Relaxed structures from a DFT study of the aqueous cleavage of the Si-N bond of SiF3-NHSi(OH)3 (a cluster model of silicon nitride) by HF2⁻; 3 further explicit waters

They can include metastable forms and fragments. Learned potentials proposed many of the starting structures.

The reactants' complex (5 F, 11 H, 1 N, 6 O and 2 Si atoms, charge -1, singlet), relaxed in B3LYP-D4 in a continuum of water:
25
pbc="F F F"
O -0.491 0.268 2.568
Si 0.924 0.492 1.793
O 2.018 0.254 2.996
O 1.17 1.969 1.16
N 1.045 -0.666 0.504
Si 0.469 -2.226 0.423
F 0.53 -2.935 1.852
F -1.051 -2.419 -0.02
F 1.312 -3.134 -0.577
F -0.057 -1.076 -2.637
F 1.847 0.11 -2.195
O 0.47 2.308 -1.381
O -1.792 0.653 -1.538
O -2.674 0.295 1.029
H -1.321 0.276 2.015
H 2.954 0.393 2.79
H 0.881 2.146 0.217
H 1.482 -0.321 -0.364
H 0.884 -0.512 -2.458
H 1.065 1.624 -1.765
H -0.416 1.884 -1.44
H -1.241 -0.052 -1.958
H -2.49 0.854 -2.18
H -2.382 0.372 0.086
H -3.136 -0.556 1.079

The products' complex (5 F, 11 H, 1 N, 6 O and 2 Si atoms, charge -1, singlet), relaxed in B3LYP-D4 in a continuum of water:
25
pbc="F F F"
O -1.697 -0.928 -0.173
Si -2.005 0.533 0.393
O -3.335 0.447 1.322
O -2.124 1.76 -0.649
N -0.608 0.942 1.497
Si 2.056 -0.903 -0.961
F 1.887 -1.443 0.68
F 2.78 -2.38 -1.384
F 3.56 -0.236 -0.529
F 2.254 -0.293 -2.541
F 1.279 0.597 -0.515
O 0.451 -1.528 -1.355
O -0.075 2.118 -2.295
O 0.153 -1.468 2.737
H -0.808 -1.169 -0.649
H -3.808 1.257 1.568
H -0.735 1.806 2.037
H 0.253 1.04 0.928
H 0.568 1.547 -1.821
H -0.408 0.158 2.162
H 0.47 -2.473 -1.558
H -0.201 1.695 -3.158
H -1.393 1.922 -1.316
H 0.666 -1.454 3.559
H 0.821 -1.548 2.019

An intermediate (5 F, 11 H, 1 N, 6 O and 2 Si atoms, charge -1, singlet), relaxed in B3LYP-D4 in a continuum of water:
25
pbc="F F F"
O 0.846 1.102 -0.9
Si 0.026 0.017 -1.831
O 0.444 0.178 -3.416
O -1.55 0.458 -1.86
N 0.348 -1.596 -1.345
Si 0.164 -2.411 0.156
F 0.855 -3.835 -0.442
F -0.544 -1.012 0.868
F 1.335 -2.34 1.321
F -1.173 -3.255 0.597
F 0.904 2.119 2.735
O -0.533 2.628 0.878
O 2.404 0.357 1.173
O -2.541 0.767 0.71
H 1.474 0.768 -0.202
H 1.363 0.003 -3.665
H -2.013 0.593 -1.003
H 0.727 -2.183 -2.088
H 0.256 2.35 1.959
H -1.363 2.099 0.945
H -0.047 2.191 0.132
H 2.151 -0.553 1.405
H 1.957 0.921 1.838
H -3.451 0.655 1.026
H -2.041 -0.02 1.007

An intermediate (5 F, 11 H, 1 N, 6 O and 2 Si atoms, charge -1, singlet), relaxed in B3LYP-D4 in a continuum of water:
25
pbc="F F F"
O 0.693 0.486 1.86
Si 0.789 1.449 0.571
O 0.908 3.022 0.988
O 1.961 1.038 -0.469
N -0.806 1.438 -0.275
Si -0.899 0.954 -2.124
F -0.92 0.51 -3.724
F -0.014 2.275 -2.469
F -2.509 1.163 -2.079
F -0.327 -0.509 -1.697
F 1.205 -1.949 1.596
O 2.671 -1.522 -0.486
O -1.113 -2.745 0.762
O -2.555 -0.44 0.97
H 0.901 -0.509 1.783
H 1.709 3.339 1.432
H 2.272 0.087 -0.515
H -1.24 2.363 -0.17
H -0.209 -2.49 1.101
H 3.604 -1.661 -0.262
H 2.158 -1.79 0.329
H -2.078 -1.307 0.895
H -1.417 -3.452 1.35
H -3.334 -0.534 0.402
H -1.449 0.783 0.23

An intermediate (5 F, 11 H, 1 N, 6 O and 2 Si atoms, charge -1, singlet), relaxed in B3LYP-D4 in a continuum of water:
25
pbc="F F F"
O -0.71 2.203 -2.023
Si -1.021 1.013 -0.951
O -2.332 1.543 -0.148
O -1.272 -0.438 -1.618
N 0.351 0.879 0.206
Si 2.207 0.764 -0.45
F 3.787 0.637 -0.985
F 2.693 0.856 1.159
F 2.179 2.43 -0.637
F 1.592 0.498 -1.998
F 0.187 -2.372 -0.817
O -3.201 -0.395 1.508
O -0.769 -1.667 1.576
O 2.148 -1.086 -0.235
H 0.102 2.096 -2.542
H -2.735 0.89 0.487
H -0.71 -1.231 -1.372
H 0.34 1.708 0.811
H 0.162 0.097 0.854
H -3.409 -0.085 2.403
H -2.372 -0.925 1.606
H -0.456 -2.101 0.745
H -0.507 -2.256 2.298
H 2.435 -1.39 0.641
H 1.311 -1.667 -0.52
